Relaxed point defects in GeSi7 (Pmma)

Each is one defect in a periodic cell, named by the atoms that it adds and removes. Nearby atoms may have rearranged, and its site needn't be the most stable one. Unless it was free, the lattice is the bulk crystal's, which may come from another functional.

One interstitial Si atom (Ge16Si113, charge +1, atomic moments summing to 0.3 μB), loosely relaxed in r2SCAN:
129
Lattice="7.7343 -7.7367 0 -7.7343 -7.7367 0 0 0 -21.8801" pbc="T T T"
Ge 0.967 -11.504 -21.223
Ge -6.757 -7.737 -21.219
Ge -2.895 -7.737 -21.151
Ge 0.971 -7.737 -21.158
Ge 0.967 -3.968 -21.222
Ge -2.906 -11.605 -21.15
Ge 4.827 -7.736 -21.141
Ge -2.907 -3.869 -21.149
Si 0.947 -13.421 -19.79
Si -2.895 -9.669 -19.757
Si 4.813 -9.674 -19.751
Si -2.894 -5.805 -19.757
Si 4.813 -5.799 -19.752
Si 0.947 -2.05 -19.789
Si 0.963 -9.648 -19.737
Si 0.963 -5.826 -19.738
Si -6.607 -7.735 -18.571
Si -0.996 -13.502 -18.394
Si -4.811 -9.697 -18.382
Si -0.974 -9.668 -18.386
Si 2.897 -9.657 -18.381
Si -4.811 -5.776 -18.383
Si -0.974 -5.806 -18.386
Si 2.896 -5.817 -18.381
Si -0.996 -1.971 -18.393
Si -0.981 -11.587 -17.018
Si 2.899 -11.577 -17.019
Si -4.748 -7.737 -16.962
Si -0.952 -7.737 -17.032
Si 2.9 -7.737 -17.025
Si 6.745 -7.736 -17.031
Si -0.981 -3.887 -17.019
Si 2.899 -3.897 -17.019
Si -2.905 -11.608 -15.657
Si 0.96 -11.598 -15.673
Si 0.972 -7.736 -15.668
Si -2.905 -3.864 -15.657
Si 0.959 -3.875 -15.673
Si -6.763 -7.737 -15.648
Si -2.825 -7.737 -15.597
Si 4.808 -7.737 -15.636
Si 0.963 -13.525 -14.314
Si -2.893 -9.69 -14.29
Si 0.964 -9.67 -14.316
Si 4.825 -9.674 -14.302
Si -2.894 -5.783 -14.291
Si 0.964 -5.803 -14.316
Si 4.825 -5.799 -14.303
Si 0.963 -1.948 -14.313
Si -0.97 -13.539 -12.959
Si -4.838 -9.67 -12.957
Si 2.892 -9.675 -12.955
Si -4.839 -5.803 -12.958
Si 2.893 -5.797 -12.956
Si -0.971 -1.934 -12.959
Si -0.958 -9.677 -12.946
Si -0.959 -5.796 -12.948
Si -0.963 -11.61 -11.601
Si 2.893 -11.606 -11.606
Si -4.841 -7.736 -11.61
Si -0.97 -7.736 -11.606
Si 2.897 -7.736 -11.611
Si 6.767 -7.736 -11.611
Si -0.963 -3.864 -11.601
Si 2.893 -3.867 -11.606
Si -2.904 -11.604 -10.256
Si -6.772 -7.737 -10.254
Si -2.905 -7.737 -10.256
Si 0.965 -7.737 -10.254
Si 4.832 -7.736 -10.259
Si -2.904 -3.868 -10.256
Si 0.966 -11.609 -10.247
Si 0.966 -3.863 -10.247
Si 0.966 -13.542 -8.902
Si -2.901 -9.67 -8.906
Si 0.966 -9.671 -8.905
Si 4.832 -9.67 -8.908
Si -2.901 -5.803 -8.907
Si 0.965 -5.802 -8.906
Si 4.831 -5.803 -8.908
Si 0.965 -1.931 -8.901
Si -0.968 -13.539 -7.555
Si -4.834 -9.67 -7.553
Si -0.967 -9.672 -7.553
Si 2.9 -9.671 -7.553
Si -4.834 -5.803 -7.553
Si -0.967 -5.801 -7.553
Si 2.899 -5.802 -7.553
Si -0.968 -1.933 -7.554
Si -0.966 -11.606 -6.203
Si 2.899 -11.606 -6.204
Si -4.836 -7.736 -6.205
Si -0.965 -7.737 -6.206
Si 2.898 -7.736 -6.204
Si 6.77 -7.736 -6.207
Si -0.966 -3.867 -6.203
Si 2.9 -3.868 -6.204
Si -2.9 -11.605 -4.85
Si -2.902 -7.736 -4.857
Si 4.838 -7.737 -4.858
Si -2.9 -3.868 -4.851
Si 0.967 -11.604 -4.846
Si -6.768 -7.737 -4.846
Si 0.966 -7.736 -4.846
Si 0.967 -3.869 -4.847
Si 0.966 -13.539 -3.495
Si -2.902 -9.666 -3.504
Si 0.968 -9.67 -3.493
Si 4.839 -9.666 -3.505
Si -2.902 -5.806 -3.505
Si 0.968 -5.802 -3.493
Si 4.839 -5.807 -3.505
Si 0.966 -1.935 -3.494
Si -4.832 -9.677 -2.153
Si -0.972 -9.659 -2.154
Si 2.91 -9.659 -2.156
Si -4.832 -5.797 -2.153
Si -0.973 -5.813 -2.154
Si 2.91 -5.814 -2.156
Si -0.967 -13.533 -2.149
Si -0.967 -1.941 -2.149
Ge -0.993 -11.594 -0.76
Ge 2.921 -11.595 -0.766
Ge -4.796 -7.737 -0.766
Ge 6.733 -7.737 -0.759
Ge -0.994 -3.879 -0.76
Ge 2.921 -3.878 -0.765
Ge -0.964 -7.736 -0.741
Ge 2.907 -7.736 -0.743

One interstitial Si atom (Ge16Si113, charge -1, atomic moments summing to 0.2 μB), loosely relaxed in r2SCAN:
129
Lattice="7.7343 -7.7367 0 -7.7343 -7.7367 0 0 0 -21.8801" pbc="T T T"
Ge -6.906 -7.737 -21.327
Ge -2.873 -11.617 -21.159
Ge 0.919 -7.737 -21.157
Ge -2.873 -3.856 -21.159
Ge 0.985 -11.629 -21.136
Ge -2.995 -7.737 -21.081
Ge 4.807 -7.737 -21.139
Ge 0.985 -3.845 -21.135
Si 0.95 -13.565 -19.669
Si -2.885 -9.721 -19.713
Si 0.97 -9.67 -19.748
Si 4.844 -9.671 -19.739
Si -2.885 -5.753 -19.713
Si 0.97 -5.803 -19.748
Si 4.843 -5.802 -19.74
Si 0.951 -1.908 -19.669
Si -5.347 -7.736 -19.34
Si -0.948 -9.675 -18.377
Si 2.905 -9.633 -18.391
Si -0.948 -5.799 -18.377
Si 2.904 -5.841 -18.391
Si -0.984 -13.542 -18.349
Si -4.762 -9.854 -18.292
Si -4.762 -5.619 -18.292
Si -0.983 -1.931 -18.348
Si -0.966 -11.6 -17.018
Si 2.907 -11.468 -16.956
Si -4.864 -7.737 -17.003
Si -0.961 -7.737 -17.037
Si 2.903 -7.737 -17.028
Si 6.76 -7.736 -17.012
Si 2.907 -4.005 -16.957
Si -0.966 -3.874 -17.018
Si -6.787 -7.737 -15.65
Si -2.895 -7.737 -15.675
Si 0.965 -7.736 -15.671
Si 4.831 -7.736 -15.654
Si -2.883 -11.624 -15.64
Si 0.956 -11.588 -15.643
Si -2.883 -3.85 -15.64
Si 0.956 -3.886 -15.643
Si 0.97 -13.534 -14.317
Si -2.904 -9.675 -14.328
Si 0.956 -9.658 -14.309
Si 4.843 -9.658 -14.303
Si -2.905 -5.8 -14.327
Si 0.955 -5.815 -14.308
Si 4.843 -5.815 -14.302
Si 0.969 -1.94 -14.318
Si -0.959 -13.544 -12.957
Si -4.831 -9.673 -12.969
Si -0.977 -9.666 -12.961
Si 2.898 -9.669 -12.965
Si -4.831 -5.801 -12.967
Si -0.978 -5.808 -12.961
Si 2.898 -5.804 -12.964
Si -0.96 -1.93 -12.957
Si -0.969 -11.603 -11.62
Si 2.9 -11.604 -11.621
Si -4.835 -7.738 -11.627
Si -0.977 -7.737 -11.614
Si 2.898 -7.737 -11.619
Si 6.777 -7.737 -11.61
Si -0.969 -3.87 -11.62
Si 2.9 -3.868 -11.621
Si -2.902 -11.607 -10.264
Si 0.965 -11.606 -10.265
Si -6.763 -7.736 -10.265
Si -2.908 -7.736 -10.261
Si 0.962 -7.737 -10.266
Si 4.834 -7.737 -10.265
Si -2.902 -3.868 -10.264
Si 0.965 -3.868 -10.264
Si 0.967 -13.543 -8.919
Si -2.904 -9.672 -8.916
Si 0.963 -9.67 -8.919
Si 4.833 -9.67 -8.917
Si -2.904 -5.802 -8.915
Si 0.964 -5.804 -8.918
Si 4.832 -5.804 -8.916
Si 0.968 -1.93 -8.92
Si -0.966 -13.543 -7.565
Si -4.838 -9.667 -7.565
Si -0.969 -9.67 -7.562
Si 2.897 -9.671 -7.564
Si -4.838 -5.806 -7.565
Si -0.968 -5.803 -7.562
Si 2.897 -5.804 -7.563
Si -0.965 -1.932 -7.567
Si -0.969 -11.608 -6.218
Si 2.89 -11.608 -6.221
Si -4.833 -7.736 -6.212
Si -0.966 -7.736 -6.207
Si 2.898 -7.738 -6.211
Si 6.768 -7.738 -6.21
Si -0.97 -3.866 -6.218
Si 2.89 -3.865 -6.221
Si -2.911 -11.6 -4.875
Si 0.961 -11.599 -4.855
Si -6.765 -7.737 -4.853
Si 4.832 -7.736 -4.852
Si -2.912 -3.874 -4.875
Si 0.962 -3.875 -4.855
Si -2.899 -7.737 -4.848
Si 0.968 -7.736 -4.847
Si 0.97 -13.537 -3.507
Si -2.892 -9.682 -3.506
Si 0.963 -9.671 -3.49
Si 4.81 -9.687 -3.519
Si -2.892 -5.793 -3.506
Si 0.962 -5.802 -3.49
Si 4.81 -5.787 -3.518
Si 0.969 -1.938 -3.507
Si -0.988 -13.508 -2.196
Si -4.823 -9.688 -2.169
Si -4.823 -5.786 -2.168
Si -0.989 -1.965 -2.195
Si -0.968 -9.665 -2.141
Si 2.895 -9.673 -2.136
Si -0.969 -5.808 -2.14
Si 2.895 -5.801 -2.136
Ge 6.62 -7.736 -0.878
Ge -0.945 -11.61 -0.752
Ge -4.862 -7.737 -0.805
Ge -0.945 -3.864 -0.752
Ge 2.914 -11.609 -0.737
Ge -1.043 -7.737 -0.732
Ge 2.868 -7.737 -0.728
Ge 2.914 -3.865 -0.737

One interstitial Si atom (Ge32Si225, charge +2), relaxed in r2SCAN:
257
Lattice="0 -15.4733 0 -15.4686 -7.7367 0 0 0 -21.8801" pbc="T T T"
Ge -14.501 -19.254 -21.219
Ge -14.502 -15.474 -21.164
Ge -10.632 -15.473 -21.151
Ge -2.916 -15.474 -21.153
Ge -14.503 -11.694 -21.22
Ge -10.629 -11.615 -21.15
Ge -2.906 -11.596 -21.154
Ge -14.503 -7.736 -21.236
Ge -10.619 -7.738 -21.155
Ge -2.908 -3.877 -21.152
Ge -10.628 -19.334 -21.15
Ge -6.771 -15.472 -21.147
Ge -6.767 -11.605 -21.149
Ge -6.765 -7.735 -21.148
Ge -2.903 -7.736 -21.148
Ge -6.767 -3.868 -21.147
Si -14.499 -21.204 -19.799
Si -2.925 -13.538 -19.76
Si -14.502 -9.744 -19.801
Si -10.609 -9.672 -19.76
Si -10.609 -5.804 -19.761
Si -2.926 -1.936 -19.76
Si -14.502 -17.388 -19.735
Si -10.632 -17.404 -19.745
Si -6.773 -17.407 -19.748
Si -14.502 -13.56 -19.734
Si -10.631 -13.543 -19.744
Si -6.772 -13.538 -19.749
Si -6.763 -9.67 -19.749
Si -2.904 -9.669 -19.745
Si -6.763 -5.802 -19.748
Si -2.905 -5.804 -19.744
Si -12.531 -21.238 -18.391
Si -12.563 -17.399 -18.398
Si -8.701 -17.407 -18.392
Si -4.844 -17.41 -18.389
Si -12.563 -13.548 -18.397
Si -8.701 -13.539 -18.392
Si -4.844 -13.536 -18.389
Si -1.002 -13.5 -18.391
Si -12.532 -9.709 -18.391
Si -8.69 -9.673 -18.389
Si -4.834 -9.671 -18.393
Si -0.972 -9.663 -18.398
Si -14.51 -7.74 -18.402
Si -8.691 -5.8 -18.388
Si -4.835 -5.802 -18.391
Si -0.972 -5.812 -18.398
Si -1.003 -1.974 -18.391
Si -12.564 -19.316 -17.016
Si -8.698 -19.34 -17.036
Si -12.569 -15.474 -17.028
Si -8.708 -15.474 -17.038
Si -4.864 -15.473 -17.042
Si -1.049 -15.473 -16.976
Si -12.566 -11.631 -17.016
Si -8.698 -11.606 -17.036
Si -4.837 -11.604 -17.036
Si -0.969 -11.579 -17.015
Si -12.49 -7.737 -16.98
Si -8.672 -7.737 -17.042
Si -4.828 -7.737 -17.038
Si -0.968 -7.737 -17.028
Si -4.837 -3.87 -17.036
Si -0.97 -3.896 -17.015
Si -14.501 -19.332 -15.672
Si -10.623 -19.337 -15.673
Si -14.502 -15.473 -15.679
Si -10.634 -15.474 -15.677
Si -6.784 -15.473 -15.673
Si -14.502 -11.616 -15.671
Si -10.624 -11.609 -15.673
Si -6.767 -11.605 -15.679
Si -2.911 -11.601 -15.673
Si -6.751 -7.737 -15.673
Si -2.901 -7.737 -15.677
Si -6.767 -3.868 -15.678
Si -2.911 -3.873 -15.673
Si -2.992 -15.473 -15.614
Si -14.502 -7.737 -15.624
Si -10.546 -7.737 -15.616
Si -14.502 -21.251 -14.302
Si -14.502 -17.4 -14.315
Si -10.634 -17.403 -14.317
Si -6.769 -17.409 -14.323
Si -14.502 -13.547 -14.315
Si -10.634 -13.544 -14.318
Si -6.77 -13.537 -14.323
Si -2.911 -13.519 -14.301
Si -14.502 -9.697 -14.302
Si -10.624 -9.69 -14.302
Si -6.766 -9.673 -14.323
Si -2.901 -9.667 -14.318
Si -10.625 -5.784 -14.302
Si -6.766 -5.801 -14.324
Si -2.901 -5.808 -14.317
Si -2.912 -1.955 -14.301
Si -12.561 -21.274 -12.956
Si -12.567 -17.405 -12.965
Si -8.699 -17.406 -12.965
Si -4.847 -17.412 -12.953
Si -12.567 -13.541 -12.965
Si -8.7 -13.54 -12.965
Si -4.848 -13.534 -12.954
Si -0.974 -13.537 -12.956
Si -12.561 -9.672 -12.956
Si -8.688 -9.675 -12.954
Si -4.836 -9.67 -12.965
Si -0.967 -9.668 -12.965
Si -8.689 -5.798 -12.954
Si -4.836 -5.803 -12.965
Si -0.968 -5.804 -12.965
Si -0.974 -1.935 -12.956
Si -12.568 -19.335 -11.607
Si -8.698 -19.336 -11.606
Si -12.566 -15.473 -11.608
Si -8.701 -15.473 -11.61
Si -4.834 -15.473 -11.608
Si -0.967 -15.473 -11.607
Si -12.568 -11.611 -11.606
Si -8.698 -11.611 -11.605
Si -4.837 -11.599 -11.605
Si -0.968 -11.599 -11.607
Si -12.568 -7.737 -11.607
Si -8.701 -7.736 -11.608
Si -4.834 -7.737 -11.611
Si -0.969 -7.736 -11.609
Si -4.837 -3.874 -11.605
Si -0.968 -3.874 -11.607
Si -14.502 -19.341 -10.255
Si -10.633 -19.341 -10.255
Si -14.502 -15.473 -10.258
Si -10.633 -15.474 -10.256
Si -6.768 -15.473 -10.255
Si -2.901 -15.473 -10.254
Si -14.502 -11.605 -10.255
Si -10.632 -11.606 -10.254
Si -6.767 -11.605 -10.25
Si -2.902 -11.605 -10.254
Si -14.502 -7.737 -10.255
Si -10.634 -7.737 -10.254
Si -6.766 -7.737 -10.256
Si -2.902 -7.737 -10.257
Si -6.768 -3.869 -10.251
Si -2.903 -3.869 -10.254
Si -14.502 -21.276 -8.902
Si -14.502 -17.407 -8.903
Si -10.635 -17.407 -8.902
Si -6.768 -17.407 -8.902
Si -14.502 -13.541 -8.903
Si -10.634 -13.541 -8.902
Si -6.767 -13.54 -8.902
Si -2.901 -13.539 -8.902
Si -14.502 -9.671 -8.902
Si -10.634 -9.672 -8.902
Si -6.768 -9.67 -8.902
Si -2.901 -9.67 -8.902
Si -10.634 -5.802 -8.902
Si -6.768 -5.804 -8.902
Si -2.901 -5.804 -8.902
Si -2.901 -1.935 -8.902
Si -0.967 -1.934 -7.55
Si -12.567 -21.276 -7.549
Si -12.568 -17.408 -7.55
Si -8.701 -17.408 -7.549
Si -4.835 -17.408 -7.549
Si -12.568 -13.539 -7.55
Si -8.7 -13.539 -7.55
Si -4.834 -13.539 -7.548
Si -0.967 -13.54 -7.549
Si -12.568 -9.671 -7.549
Si -8.7 -9.67 -7.548
Si -4.834 -9.671 -7.549
Si -0.966 -9.671 -7.55
Si -8.7 -5.803 -7.549
Si -4.834 -5.802 -7.549
Si -0.967 -5.802 -7.55
Si -12.568 -19.342 -6.196
Si -8.699 -19.342 -6.197
Si -12.568 -15.473 -6.198
Si -8.699 -15.474 -6.199
Si -4.837 -15.474 -6.197
Si -0.967 -15.474 -6.196
Si -12.568 -11.605 -6.196
Si -8.699 -11.605 -6.197
Si -4.836 -11.605 -6.197
Si -0.967 -11.605 -6.197
Si -12.567 -7.737 -6.197
Si -8.699 -7.736 -6.197
Si -4.837 -7.737 -6.198
Si -0.967 -7.737 -6.197
Si -4.836 -3.868 -6.197
Si -0.968 -3.868 -6.197
Si -14.501 -19.34 -4.843
Si -10.633 -19.338 -4.845
Si -14.501 -15.473 -4.845
Si -10.632 -15.473 -4.848
Si -6.768 -15.473 -4.841
Si -2.902 -15.473 -4.846
Si -14.502 -11.607 -4.844
Si -10.633 -11.608 -4.845
Si -6.768 -11.605 -4.841
Si -2.902 -11.601 -4.846
Si -14.501 -7.737 -4.844
Si -10.632 -7.736 -4.845
Si -6.767 -7.736 -4.841
Si -2.903 -7.736 -4.849
Si -6.767 -3.868 -4.841
Si -2.902 -3.871 -4.846
Si -14.502 -21.276 -3.491
Si -14.501 -17.407 -3.488
Si -10.626 -17.405 -3.492
Si -6.768 -17.408 -3.488
Si -14.502 -13.541 -3.488
Si -10.627 -13.542 -3.493
Si -6.768 -13.539 -3.487
Si -2.909 -13.538 -3.495
Si -14.501 -9.672 -3.491
Si -10.625 -9.672 -3.494
Si -6.767 -9.671 -3.488
Si -2.908 -9.667 -3.492
Si -10.626 -5.801 -3.494
Si -6.767 -5.802 -3.487
Si -2.908 -5.806 -3.493
Si -2.909 -1.935 -3.494
Si -12.564 -21.266 -2.153
Si -12.561 -17.396 -2.15
Si -12.562 -13.551 -2.151
Si -0.971 -13.531 -2.153
Si -12.563 -9.68 -2.152
Si -0.972 -9.659 -2.15
Si -0.973 -5.815 -2.151
Si -0.971 -1.944 -2.153
Si -8.698 -17.406 -2.136
Si -4.835 -17.407 -2.138
Si -8.7 -13.541 -2.136
Si -4.835 -13.536 -2.139
Si -8.699 -9.673 -2.138
Si -4.835 -9.667 -2.137
Si -8.699 -5.8 -2.138
Si -4.835 -5.804 -2.137
Ge -12.54 -19.334 -0.757
Ge -1.013 -15.474 -0.768
Ge -12.541 -11.614 -0.757
Ge -0.993 -11.598 -0.758
Ge -12.524 -7.736 -0.767
Ge -0.995 -3.878 -0.758
Ge -8.695 -19.341 -0.736
Ge -12.563 -15.473 -0.736
Ge -8.7 -15.474 -0.735
Ge -4.848 -15.472 -0.742
Ge -8.696 -11.606 -0.737
Ge -4.84 -11.603 -0.74
Ge -8.688 -7.737 -0.743
Ge -4.834 -7.735 -0.733
Ge -0.974 -7.737 -0.735
Ge -4.841 -3.867 -0.739
